Relaxed structures from a DFT study of these cases:
- tricarbonyl(trimethylenemethane)ruthenium adsorbed on a full inhibitor layer of CF3COOH (bound by CF3COOH + NH2* → C2O2F3* + NH3; 3.4 per nm²) on amorphous Si3N4 with 4.3 NH2 and 4.3 NH per nm²
- the reaction [C2F3O2]* + Ru(tmm)(CO)3 → [C2F3O2]Ru(tmm)(CO)2* + CO (Ru(tmm)(CO)3 = tricarbonyl(trimethylenemethane)ruthenium) at a full inhibitor layer of CF3COOH (bound by CF3COOH + NH2* → C2O2F3* + NH3; 3.4 per nm²) on amorphous Si3N4 with 4.3 NH2 and 4.3 NH per nm²
- the reaction N-H* + Ru(tmm)(CO)3 → N-Ru(CO)3(tmm·H)* (Ru(tmm)(CO)3 = tricarbonyl(trimethylenemethane)ruthenium) at a full inhibitor layer of CF3COOH (bound by CF3COOH + NH2* → C2O2F3* + NH3; 3.4 per nm²) on amorphous Si3N4 with 4.3 NH2 and 4.3 NH per nm²
- the reaction Ru(tmm)(CO)3 → Ru(tmm)(CO)2* + CO (Ru(tmm)(CO)3 = tricarbonyl(trimethylenemethane)ruthenium) at a full inhibitor layer of CF3COOH (bound by CF3COOH + NH2* → C2O2F3* + NH3; 3.4 per nm²) on amorphous Si3N4 with 4.3 NH2 and 4.3 NH per nm²
- tricarbonyl(trimethylenemethane)ruthenium adsorbed on a full inhibitor layer of CF3COOH (bound by CF3COOH + NH2* → C2O2F3* + NH3; 3.4 per nm²), less one molecule per cell, on amorphous Si3N4 with 4.3 NH2 and 4.3 NH per nm²
- the reaction N-H* + Ru(tmm)(CO)3 → N-Ru(CO)3(tmm·H)* (Ru(tmm)(CO)3 = tricarbonyl(trimethylenemethane)ruthenium) at a full inhibitor layer of CF3COOH (bound by CF3COOH + NH2* → C2O2F3* + NH3; 3.4 per nm²), less one molecule per cell, on amorphous Si3N4 with 4.3 NH2 and 4.3 NH per nm²
- the reaction Ru(tmm)(CO)3 → Ru(tmm)(CO)2* + CO (Ru(tmm)(CO)3 = tricarbonyl(trimethylenemethane)ruthenium) at a full inhibitor layer of CF3COOH (bound by CF3COOH + NH2* → C2O2F3* + NH3; 3.4 per nm²), less one molecule per cell, on amorphous Si3N4 with 4.3 NH2 and 4.3 NH per nm²
- the reaction [C2F3O2]* + Ru(tmm)(CO)3 → [C2F3O2]Ru(tmm)(CO)2* + CO (Ru(tmm)(CO)3 = tricarbonyl(trimethylenemethane)ruthenium) at a full inhibitor layer of CF3COOH (bound by CF3COOH + NH2* → C2O2F3* + NH3; 3.4 per nm²), less one molecule per cell, on amorphous Si3N4 with 4.3 NH2 and 4.3 NH per nm²

They can include metastable forms and reference structures, such as a clean host or a free molecule. Learned potentials proposed many of the starting structures, and made any amorphous part.

A slab (C15F12H26N42O11RuSi31), relaxed in r2SCAN+rVV10 with the first 39 atoms held:
138
Lattice="10.7284 0 0 0.5929 10.8538 0 0 0 27.5" pbc="T T F"
H 2.188 4.547 6
H 5.754 2.33 6.18
H 10.494 4.261 6.169
H 3.997 7.335 6.398
H 6.981 8.052 6.417
H 3.483 2.948 6.589
H 6.258 10.457 6.727
H 5.228 4.859 6.786
Si 1.007 4.577 6.898
H 1.956 8.568 7.009
H 10.335 1.802 7.178
N 3.734 6.919 7.282
Si 5.192 1.868 7.478
N 3.711 2.662 7.536
N 8.811 6.255 7.483
H 2.967 10.382 7.474
N 5.474 0.144 7.553
H 8.732 0.884 7.605
H 11.187 8.916 7.608
N 0.959 6.191 7.706
Si 7.428 7.49 7.714
N 8.138 0.096 7.828
Si 4.791 5.75 7.882
Si 2.231 7.385 7.867
N 10.335 8.554 8.019
N 1.193 3.546 8.275
Si 10.277 6.88 8.401
N 3.258 10.443 8.433
Si 10.619 2.415 8.501
N 6.178 6.616 8.522
Si 6.697 0.455 8.707
N 6.376 2.136 8.839
Si 2.889 3.427 8.774
Si 9.291 9.658 8.783
Si 8.696 4.95 8.914
N 7.897 8.588 8.904
N 9.094 3.269 8.985
N 3.942 4.813 9.137
N 2.371 7.853 9.543
Si 2.264 0.799 9.614
N 0.544 1.146 9.566
Si 3.477 9.264 9.638
Si 7.487 3.033 9.844
N 9.802 5.96 9.786
N 7.272 4.742 9.891
N 3.091 2.267 9.991
N 4.974 8.643 10.027
Si 6.632 8.918 10.032
Si 6.417 6.199 10.212
N 7.109 10.528 10.339
N 9.651 10.523 10.304
Si 3.938 5.089 10.832
N 3.413 10.566 10.809
Si 10.525 0.267 10.899
Si 1.965 7.074 11.106
N 7.041 7.583 11.072
N 5.006 6.296 11.237
N 2.307 5.34 11.276
N 7.739 2.467 11.481
Si 10.035 5.752 11.453
Si 8.438 10.306 11.495
Si 3.676 2.454 11.608
Si 4.691 7.948 11.639
N 0.962 9.682 11.612
N 4.665 3.8 11.655
N 0.385 7.053 11.748
N 10.521 4.105 11.8
N 3.027 7.999 12.15
N 4.746 1.253 12.166
N 10.471 1.367 12.271
Si 9.403 2.782 12.321
Si 1.437 4.215 12.28
N 8.963 8.834 12.338
Si 4.367 10.706 12.262
Si 10.641 8.568 12.433
Si 6.444 1.677 12.495
N 2.214 2.691 12.536
N 8.737 6.017 12.524
Si 7.945 7.485 12.481
H 4.897 4.119 12.595
N 5.267 9.283 12.608
N 7.402 0.339 12.874
Si 2.125 9.364 12.862
Si 1.273 1.385 13.172
H 8.509 5.272 13.186
N 2.926 10.843 13.314
H 5.58 9.202 13.566
H 7.937 10.674 13.739
N 8.987 3.342 13.867
O 1.345 4.858 13.873
O 7.051 7.646 13.903
N 0.842 8.818 13.876
O 6.252 2.535 13.962
O 3.568 5.131 14.186
H 8.25 2.959 14.434
H 9.737 3.684 14.452
O 6.568 5.512 14.489
C 2.432 5.139 14.57
O 0.742 1.743 14.734
C 6.524 6.692 14.665
H 0.912 8.187 14.658
O 5.429 0.708 15.023
C 5.816 1.845 15.02
F 4.488 7.6 15.428
C 1.528 2.094 15.74
O 2.682 2.413 15.69
C 5.75 7.346 15.834
C 2.064 5.566 16.009
F 1.767 6.887 16.007
O 8.52 0.067 16.112
O 9.099 6.504 16.129
F 6.29 8.518 16.188
C 5.943 2.67 16.321
F 5.173 3.748 16.307
F 7.227 3.066 16.466
F 0.98 4.921 16.463
F 3.061 5.373 16.851
F 5.71 6.552 16.892
C 9.186 7.317 16.937
C 9.239 10.101 16.904
F 10.271 2.612 16.967
C 0.741 2.026 17.068
F 0.541 0.733 17.386
F 5.624 1.92 17.37
F 1.417 2.596 18.057
Ru 9.36 8.714 18.219
H 1.414 9.426 18.201
H 1.266 7.598 18.276
C 0.857 8.564 18.538
C 7.529 8.815 18.77
O 6.462 8.868 19.174
H 10.665 10.822 19.629
C 10.799 8.659 19.726
H 10.381 6.531 19.75
C 10.156 9.918 19.938
C 9.994 7.51 20.002
H 9.29 7.548 20.824
H 9.459 10.017 20.761

A slab (C15F12H26N42O11RuSi31), relaxed in r2SCAN+rVV10 with the first 39 atoms held:
138
Lattice="10.7284 0 0 0.5929 10.8538 0 0 0 27.5" pbc="T T F"
H 2.188 4.547 6
H 5.754 2.33 6.18
H 10.494 4.261 6.169
H 3.997 7.335 6.398
H 6.981 8.052 6.417
H 3.483 2.948 6.589
H 6.258 10.457 6.727
H 5.228 4.859 6.786
Si 1.007 4.577 6.898
H 1.956 8.568 7.009
H 10.335 1.802 7.178
N 3.734 6.919 7.282
Si 5.192 1.868 7.478
N 3.711 2.662 7.536
N 8.811 6.255 7.483
H 2.967 10.382 7.474
N 5.474 0.144 7.553
H 8.732 0.884 7.605
H 11.187 8.916 7.608
N 0.959 6.191 7.706
Si 7.428 7.49 7.714
N 8.138 0.096 7.828
Si 4.791 5.75 7.882
Si 2.231 7.385 7.867
N 10.335 8.554 8.019
N 1.193 3.546 8.275
Si 10.277 6.88 8.401
N 3.258 10.443 8.433
Si 10.619 2.415 8.501
N 6.178 6.616 8.522
Si 6.697 0.455 8.707
N 6.376 2.136 8.839
Si 2.889 3.427 8.774
Si 9.291 9.658 8.783
Si 8.696 4.95 8.914
N 7.897 8.588 8.904
N 9.094 3.269 8.985
N 3.942 4.813 9.137
N 2.371 7.853 9.543
Si 2.262 0.797 9.612
N 0.542 1.145 9.567
Si 3.479 9.263 9.638
Si 7.49 3.033 9.841
N 9.799 5.962 9.788
N 7.272 4.741 9.889
N 3.092 2.262 9.985
N 4.976 8.644 10.031
Si 6.636 8.918 10.036
Si 6.419 6.199 10.213
N 7.109 10.529 10.342
N 9.648 10.52 10.311
Si 3.935 5.093 10.829
N 3.411 10.565 10.807
Si 10.524 0.264 10.901
Si 1.959 7.078 11.108
N 7.046 7.583 11.076
N 5.008 6.295 11.238
N 2.302 5.344 11.272
N 7.749 2.465 11.474
Si 10.026 5.756 11.455
Si 8.434 10.312 11.507
Si 3.673 2.453 11.6
N 4.661 3.799 11.644
Si 4.692 7.946 11.644
N 0.96 9.68 11.615
N 10.516 4.112 11.809
N 11.106 7.056 11.754
N 3.027 7.997 12.15
N 4.746 1.256 12.167
N 10.475 1.365 12.273
Si 9.409 2.78 12.323
Si 1.437 4.22 12.279
Si 4.369 10.706 12.256
Si 10.637 8.571 12.446
N 8.954 8.839 12.357
Si 6.444 1.691 12.484
N 2.212 2.694 12.523
N 8.718 6.011 12.522
Si 7.934 7.487 12.496
H 4.875 4.112 12.589
N 5.269 9.286 12.608
N 7.4 0.356 12.887
Si 2.129 9.363 12.861
Si 1.28 1.387 13.168
H 8.586 5.319 13.261
N 2.932 10.843 13.31
H 5.508 9.169 13.584
H 7.893 10.669 13.736
O 6.248 2.622 13.905
N 9.013 3.32 13.886
O 1.357 4.862 13.873
O 6.948 7.579 13.864
N 0.852 8.817 13.879
O 3.583 5.131 14.149
H 9.773 3.694 14.44
H 8.354 2.859 14.489
C 2.455 5.134 14.557
O 0.793 1.737 14.744
H 0.916 8.201 14.674
C 5.818 1.989 15.001
C 6.987 6.939 15.029
O 5.472 0.843 15.077
F 4.68 7.478 15.302
O 7.756 6.093 15.373
O 2.759 2.467 15.6
C 1.634 2.067 15.715
O 9.006 9.203 15.751
C 5.863 7.49 15.943
F 5.497 4.127 16.015
C 2.113 5.536 16.012
F 1.802 6.852 16.041
C 5.949 2.898 16.241
F 6.127 8.768 16.259
F 7.266 2.983 16.538
F 1.05 4.866 16.477
F 3.134 5.339 16.825
C 9.125 8.775 16.812
C 0.97 1.84 17.089
F 10.454 2.326 17.124
F 5.758 6.784 17.054
F 0.905 0.512 17.312
F 5.32 2.382 17.284
O 9.161 5.091 17.944
H 1.281 8.895 18.013
F 1.678 2.395 18.062
C 9.205 6.215 18.144
Ru 9.324 8.083 18.574
C 0.833 8.216 18.726
H 1.322 7.257 18.844
H 10.497 10.667 18.865
C 7.505 8.319 19.117
O 6.438 8.496 19.488
C 10.092 9.943 19.559
C 10.837 8.755 19.835
H 9.43 10.331 20.323
C 10.155 7.788 20.637
H 10.614 6.819 20.789
H 9.498 8.134 21.425

A slab (C15F12H26N42O11RuSi31), relaxed in r2SCAN+rVV10 with the first 39 atoms held:
138
Lattice="10.7284 0 0 0.5929 10.8538 0 0 0 27.5" pbc="T T F"
H 2.188 4.547 6
H 5.754 2.33 6.18
H 10.494 4.261 6.169
H 3.997 7.335 6.398
H 6.981 8.052 6.417
H 3.483 2.948 6.589
H 6.258 10.457 6.727
H 5.228 4.859 6.786
Si 1.007 4.577 6.898
H 1.956 8.568 7.009
H 10.335 1.802 7.178
N 3.734 6.919 7.282
Si 5.192 1.868 7.478
N 3.711 2.662 7.536
N 8.811 6.255 7.483
H 2.967 10.382 7.474
N 5.474 0.144 7.553
H 8.732 0.884 7.605
H 11.187 8.916 7.608
N 0.959 6.191 7.706
Si 7.428 7.49 7.714
N 8.138 0.096 7.828
Si 4.791 5.75 7.882
Si 2.231 7.385 7.867
N 10.335 8.554 8.019
N 1.193 3.546 8.275
Si 10.277 6.88 8.401
N 3.258 10.443 8.433
Si 10.619 2.415 8.501
N 6.178 6.616 8.522
Si 6.697 0.455 8.707
N 6.376 2.136 8.839
Si 2.889 3.427 8.774
Si 9.291 9.658 8.783
Si 8.696 4.95 8.914
N 7.897 8.588 8.904
N 9.094 3.269 8.985
N 3.942 4.813 9.137
N 2.371 7.853 9.543
Si 2.26 0.797 9.612
N 0.538 1.137 9.562
Si 3.48 9.263 9.638
Si 7.495 3.032 9.832
N 9.801 5.96 9.787
N 7.271 4.74 9.885
N 3.087 2.263 9.989
N 4.978 8.646 10.038
Si 6.638 8.917 10.038
Si 6.418 6.198 10.212
N 7.107 10.53 10.349
N 9.644 10.506 10.319
Si 3.931 5.095 10.828
N 3.412 10.567 10.807
Si 10.526 0.25 10.898
Si 1.954 7.079 11.11
N 7.053 7.58 11.072
N 5.007 6.295 11.235
N 2.298 5.344 11.275
N 7.767 2.458 11.453
Si 10.027 5.751 11.453
Si 8.428 10.319 11.522
Si 3.669 2.453 11.606
N 4.658 3.798 11.633
Si 4.688 7.943 11.647
N 0.959 9.67 11.622
N 10.516 4.109 11.809
N 11.099 7.055 11.757
N 4.744 1.26 12.187
N 3.024 7.994 12.155
N 10.483 1.354 12.262
Si 9.421 2.766 12.308
Si 1.436 4.22 12.287
Si 4.369 10.705 12.257
N 8.947 8.846 12.387
Si 6.446 1.72 12.471
N 2.209 2.692 12.533
N 8.714 6.001 12.515
Si 7.934 7.481 12.493
Si 10.632 8.568 12.459
H 4.896 4.112 12.572
N 5.268 9.281 12.615
N 7.39 0.381 12.896
Si 2.126 9.358 12.871
Si 1.279 1.379 13.172
H 8.561 5.3 13.238
N 2.935 10.837 13.312
H 5.459 9.156 13.601
O 6.28 2.776 13.793
O 6.92 7.506 13.841
H 7.924 10.738 13.773
N 9.047 3.263 13.9
O 1.348 4.858 13.882
N 0.849 8.813 13.889
O 3.576 5.103 14.145
H 9.823 3.689 14.392
H 8.591 2.622 14.533
C 2.452 5.114 14.565
O 0.769 1.707 14.742
H 0.903 8.211 14.696
C 5.913 2.315 14.985
C 7.269 7.374 15.118
O 5.57 1.196 15.247
F 4.91 7.302 15.522
F 5.95 4.631 15.631
O 8.341 7.077 15.553
C 1.582 2.037 15.738
O 2.703 2.452 15.655
O 8.403 0.185 15.993
C 2.139 5.505 16.028
C 6.064 7.778 15.999
F 5.985 9.13 15.961
C 6.122 3.386 16.08
F 1.889 6.831 16.083
F 7.404 3.281 16.5
F 1.056 4.871 16.494
F 3.165 5.245 16.82
C 8.028 0.104 17.077
C 0.868 1.81 17.087
F 10.38 2.385 17.086
F 5.325 3.182 17.115
F 0.702 0.495 17.287
F 6.21 7.392 17.252
F 1.57 2.31 18.093
O 4.393 0.174 18.167
C 5.511 0.093 18.39
H 8.35 2.678 18.837
Ru 7.369 -0.001 18.862
C 8.122 8.956 19.072
O 8.274 7.84 19.273
H 10.002 0.957 19.427
C 7.62 2.153 19.439
H 6.685 2.669 19.615
C 9.239 0.462 20.012
C 8.081 1.204 20.403
H 10.168 10.502 20.642
C 7.057 0.438 21.04
H 6.108 0.912 21.254
H 7.935 10.478 21.695

A slab (C8F12H20N42O8Si31), relaxed in r2SCAN+rVV10 with the first 39 atoms held:
121
Lattice="10.7284 0 0 0.5929 10.8538 0 0 0 25" pbc="T T F"
H 2.188 4.547 6
H 5.754 2.33 6.18
H 10.494 4.261 6.169
H 3.997 7.335 6.398
H 6.981 8.052 6.418
H 3.483 2.948 6.589
H 6.258 10.457 6.727
H 5.228 4.859 6.786
Si 1.007 4.577 6.898
H 1.956 8.568 7.009
H 10.335 1.802 7.179
N 3.734 6.919 7.282
Si 5.192 1.868 7.478
N 3.711 2.662 7.536
N 8.811 6.255 7.483
H 2.967 10.382 7.474
N 5.474 0.144 7.553
H 8.732 0.884 7.606
H 11.187 8.916 7.608
N 0.959 6.191 7.706
Si 7.428 7.49 7.714
N 8.138 0.096 7.828
Si 4.791 5.75 7.882
Si 2.231 7.385 7.867
N 10.335 8.554 8.019
N 1.193 3.546 8.275
Si 10.277 6.88 8.401
N 3.258 10.443 8.433
Si 10.619 2.415 8.501
N 6.178 6.616 8.522
Si 6.697 0.455 8.707
N 6.376 2.136 8.839
Si 2.889 3.427 8.774
Si 9.291 9.658 8.783
Si 8.696 4.95 8.914
N 7.897 8.588 8.904
N 9.094 3.269 8.985
N 3.942 4.813 9.137
N 2.371 7.853 9.543
Si 2.261 0.798 9.613
N 0.542 1.145 9.565
Si 3.477 9.264 9.638
Si 7.488 3.034 9.843
N 9.801 5.959 9.788
N 7.272 4.742 9.89
N 3.087 2.266 9.989
N 4.975 8.644 10.031
Si 6.634 8.917 10.034
Si 6.418 6.2 10.213
N 7.107 10.528 10.338
N 9.648 10.525 10.308
Si 3.937 5.092 10.831
N 3.408 10.565 10.809
Si 10.523 0.27 10.901
Si 1.962 7.077 11.106
N 7.046 7.583 11.075
N 5.008 6.296 11.239
N 2.306 5.344 11.272
N 7.741 2.471 11.48
Si 10.033 5.753 11.455
Si 8.434 10.31 11.499
Si 3.672 2.453 11.603
Si 4.689 7.948 11.642
N 0.96 9.683 11.61
N 4.66 3.801 11.654
N 11.109 7.057 11.748
N 10.527 4.11 11.814
N 3.025 7.999 12.149
N 4.745 1.252 12.157
N 10.476 1.37 12.272
Si 9.403 2.782 12.327
Si 1.445 4.224 12.289
N 8.957 8.838 12.349
Si 4.368 10.704 12.258
Si 10.638 8.572 12.435
Si 6.44 1.684 12.488
N 2.219 2.697 12.538
N 8.73 6.015 12.526
Si 7.938 7.485 12.494
H 4.872 4.118 12.6
N 5.269 9.281 12.612
N 7.4 0.35 12.879
Si 2.125 9.367 12.859
Si 1.278 1.39 13.174
H 8.555 5.296 13.231
N 2.929 10.845 13.311
H 5.486 9.164 13.595
H 7.862 10.651 13.714
O 6.224 2.565 13.942
N 8.978 3.319 13.876
O 1.383 4.877 13.878
O 7.019 7.623 13.906
N 0.845 8.818 13.874
O 3.594 5.261 14.173
H 8.157 3.034 14.38
H 9.718 3.571 14.515
C 2.461 5.209 14.567
O 0.755 1.749 14.734
H 0.917 8.2 14.667
C 6.789 6.749 14.887
O 5.435 0.727 15.009
C 5.778 1.876 15.002
O 7.15 5.613 14.953
F 4.792 7.885 15.481
C 1.552 2.086 15.741
O 2.701 2.42 15.675
C 2.091 5.608 16.018
C 5.961 7.442 15.995
F 1.833 6.936 16.055
F 5.209 3.876 16.165
C 5.854 2.724 16.289
F 0.989 4.975 16.442
F 7.158 2.987 16.534
F 6.626 8.505 16.465
F 3.079 5.362 16.856
F 10.308 2.575 16.983
F 5.702 6.618 16.991
C 0.78 1.983 17.076
F 5.366 2.053 17.32
F 0.583 0.69 17.371
F 1.461 2.548 18.063

A slab (C8F12H20N42O8Si31), relaxed in r2SCAN+rVV10 with the first 39 atoms held:
121
Lattice="10.7284 0 0 0.5929 10.8538 0 0 0 25" pbc="T T F"
H 2.188 4.547 6
H 5.754 2.33 6.18
H 10.494 4.261 6.169
H 3.997 7.335 6.398
H 6.981 8.052 6.418
H 3.483 2.948 6.589
H 6.258 10.457 6.727
H 5.228 4.859 6.786
Si 1.007 4.577 6.898
H 1.956 8.568 7.009
H 10.335 1.802 7.179
N 3.734 6.919 7.282
Si 5.192 1.868 7.478
N 3.711 2.662 7.536
N 8.811 6.255 7.483
H 2.967 10.382 7.474
N 5.474 0.144 7.553
H 8.732 0.884 7.606
H 11.187 8.916 7.608
N 0.959 6.191 7.706
Si 7.428 7.49 7.714
N 8.138 0.096 7.828
Si 4.791 5.75 7.882
Si 2.231 7.385 7.867
N 10.335 8.554 8.019
N 1.193 3.546 8.275
Si 10.277 6.88 8.401
N 3.258 10.443 8.433
Si 10.619 2.415 8.501
N 6.178 6.616 8.522
Si 6.697 0.455 8.707
N 6.376 2.136 8.839
Si 2.889 3.427 8.774
Si 9.291 9.658 8.783
Si 8.696 4.95 8.914
N 7.897 8.588 8.904
N 9.094 3.269 8.985
N 3.942 4.813 9.137
N 2.371 7.853 9.543
Si 2.262 0.798 9.612
N 0.542 1.145 9.565
Si 3.478 9.264 9.639
Si 7.488 3.034 9.844
N 9.801 5.958 9.788
N 7.272 4.742 9.89
N 3.088 2.266 9.99
N 4.976 8.645 10.033
Si 6.635 8.917 10.034
Si 6.418 6.2 10.213
N 7.109 10.529 10.339
N 9.649 10.524 10.309
Si 3.937 5.092 10.83
N 3.411 10.566 10.808
Si 10.525 0.269 10.9
Si 1.963 7.077 11.107
N 7.046 7.583 11.077
N 5.008 6.296 11.239
N 2.307 5.345 11.274
N 7.742 2.47 11.481
Si 10.033 5.753 11.455
Si 8.435 10.311 11.501
Si 3.673 2.453 11.604
Si 4.69 7.947 11.643
N 0.96 9.684 11.613
N 4.661 3.801 11.653
N 11.109 7.057 11.748
N 10.529 4.111 11.816
N 3.025 8 12.15
N 4.744 1.252 12.159
N 10.477 1.37 12.272
Si 9.404 2.782 12.328
Si 1.447 4.225 12.291
Si 4.368 10.704 12.259
Si 10.637 8.571 12.436
N 8.956 8.839 12.351
Si 6.44 1.685 12.488
N 2.22 2.698 12.54
N 8.729 6.014 12.525
Si 7.937 7.485 12.495
H 4.871 4.117 12.598
N 5.268 9.282 12.613
N 7.399 0.351 12.88
Si 2.124 9.366 12.862
Si 1.28 1.39 13.174
H 8.566 5.302 13.241
N 2.928 10.844 13.312
H 5.482 9.163 13.596
H 7.856 10.652 13.715
O 6.225 2.572 13.939
N 8.979 3.318 13.876
O 1.386 4.879 13.88
O 7.014 7.618 13.905
N 0.843 8.817 13.876
O 3.6 5.256 14.171
H 8.16 3.031 14.382
H 9.721 3.565 14.516
C 2.466 5.211 14.567
O 0.758 1.757 14.734
H 0.915 8.197 14.666
C 6.818 6.767 14.913
O 5.439 0.738 15.016
C 5.78 1.889 15.002
O 7.225 5.65 15.015
F 4.785 7.862 15.464
C 1.56 2.098 15.736
O 2.711 2.425 15.664
C 2.102 5.618 16.016
F 1.859 6.949 16.05
C 5.961 7.461 15.996
F 5.231 3.903 16.149
C 5.86 2.744 16.284
F 0.996 4.998 16.446
F 6.594 8.552 16.448
F 7.167 2.992 16.532
F 3.09 5.364 16.852
F 10.323 2.596 16.986
F 5.715 6.653 17.009
C 0.794 2.003 17.076
F 5.359 2.086 17.317
F 0.599 0.713 17.382
F 1.482 2.575 18.054

A slab (C15F12H26N42O11RuSi31), relaxed in r2SCAN+rVV10 with the first 39 atoms held:
138
Lattice="10.7284 0 0 0.5929 10.8538 0 0 0 27.5" pbc="T T F"
H 2.188 4.547 6
H 5.754 2.33 6.18
H 10.494 4.261 6.169
H 3.997 7.335 6.398
H 6.981 8.052 6.417
H 3.483 2.948 6.589
H 6.258 10.457 6.727
H 5.228 4.859 6.786
Si 1.007 4.577 6.898
H 1.956 8.568 7.009
H 10.335 1.802 7.178
N 3.734 6.919 7.282
Si 5.192 1.868 7.478
N 3.711 2.662 7.536
N 8.811 6.255 7.483
H 2.967 10.382 7.474
N 5.474 0.144 7.553
H 8.732 0.884 7.605
H 11.187 8.916 7.608
N 0.959 6.191 7.706
Si 7.428 7.49 7.714
N 8.138 0.096 7.828
Si 4.791 5.75 7.882
Si 2.231 7.385 7.867
N 10.335 8.554 8.019
N 1.193 3.546 8.275
Si 10.277 6.88 8.401
N 3.258 10.443 8.433
Si 10.619 2.415 8.501
N 6.178 6.616 8.522
Si 6.697 0.455 8.707
N 6.376 2.136 8.839
Si 2.889 3.427 8.774
Si 9.291 9.658 8.783
Si 8.696 4.95 8.914
N 7.897 8.588 8.904
N 9.094 3.269 8.985
N 3.942 4.813 9.137
N 2.371 7.853 9.543
Si 2.25 0.793 9.619
N 0.531 1.15 9.592
Si 3.475 9.266 9.643
Si 7.492 3.032 9.844
N 9.803 5.958 9.784
N 7.272 4.741 9.887
N 3.097 2.249 9.971
N 4.968 8.646 10.048
Si 6.63 8.912 10.032
Si 6.417 6.197 10.212
N 7.106 10.523 10.333
N 9.654 10.512 10.326
Si 3.947 5.082 10.827
N 3.382 10.559 10.823
Si 10.516 0.28 10.944
Si 1.963 7.064 11.099
N 7.05 7.578 11.065
N 2.308 5.335 11.248
N 5.006 6.293 11.243
Si 10.031 5.746 11.447
N 7.758 2.465 11.476
Si 8.422 10.302 11.503
Si 3.681 2.439 11.582
N 4.692 3.773 11.601
N 11.108 7.051 11.738
Si 4.681 7.942 11.66
N 0.92 9.702 11.711
N 10.528 4.11 11.803
N 4.732 1.241 12.178
N 3.006 7.986 12.164
N 10.478 1.38 12.329
Si 9.411 2.797 12.338
Si 1.452 4.206 12.255
Si 4.344 10.698 12.279
Si 10.612 8.54 12.45
N 8.94 8.83 12.371
Si 6.433 1.698 12.479
N 2.218 2.68 12.489
H 4.911 4.076 12.548
N 8.726 6 12.511
Si 7.925 7.465 12.49
N 5.247 9.277 12.631
N 7.365 0.346 12.869
Si 2.111 9.339 12.906
Si 1.299 1.409 13.221
H 8.599 5.308 13.253
N 2.904 10.825 13.345
H 5.467 9.16 13.613
H 7.772 10.664 13.706
O 1.444 4.872 13.836
O 6.923 7.522 13.823
O 6.268 2.643 13.881
N 9.019 3.375 13.888
N 0.84 8.645 13.942
O 3.695 4.975 13.981
H 9.796 3.722 14.438
H 1.063 7.751 14.367
H 8.369 2.912 14.501
C 2.599 5.074 14.456
H 8.986 0.571 14.574
O 0.95 1.897 14.802
C 5.903 2.027 15.017
C 7.016 6.984 15.045
H 8.205 9.34 14.961
O 5.585 0.879 15.13
F 4.696 7.103 15.243
O 3.054 2.396 15.448
O 7.834 6.213 15.438
C 9.271 0.515 15.616
C 1.894 2.209 15.69
F 5.681 4.216 15.939
C 2.367 5.543 15.903
F 2.257 6.887 15.879
C 5.816 7.515 15.861
F 5.775 8.854 15.86
H 9.764 1.378 16.023
C 8.583 9.345 15.975
Ru 10.791 9.361 16.135
C 6.071 2.977 16.224
F 1.225 5.052 16.381
F 7.389 3.017 16.525
C 1.899 9.637 16.488
C 9.136 10.541 16.508
F 3.359 5.222 16.706
H 8.115 8.662 16.67
O 3.035 9.694 16.679
C 1.356 2.337 17.15
F 5.828 7.075 17.103
C 10.692 7.748 17.075
F 10.861 2.883 17.184
F 5.415 2.535 17.281
F 1.283 1.136 17.727
O 10.47 6.891 17.811
C 9.786 10.345 17.779
F 2.185 3.079 17.868
H 9.754 0.313 18.203
H 9.329 9.673 18.495
O 6.143 10.17 18.466
C 5.263 10.827 18.72
